Relaxed crystal structures

Cd4SeS3 (Pmn21), relaxed in HSE06+D3:
{"group": "Pmn2_1", "cell": {"a": 8.306, "b": 7.191, "c": 6.771}, "sites": [["Cd", "2a", 0, 0.1629, 0], ["Cd", "2a", 0, 0.8218, 0.4839], ["Cd", "4b", 0.2439, 0.6622, 0.983], ["Se", "2a", 0, 0.1651, 0.6123], ["S", "2a", 0, 0.8294, 0.1119], ["S", "4b", 0.2491, 0.3339, 0.1111]]}
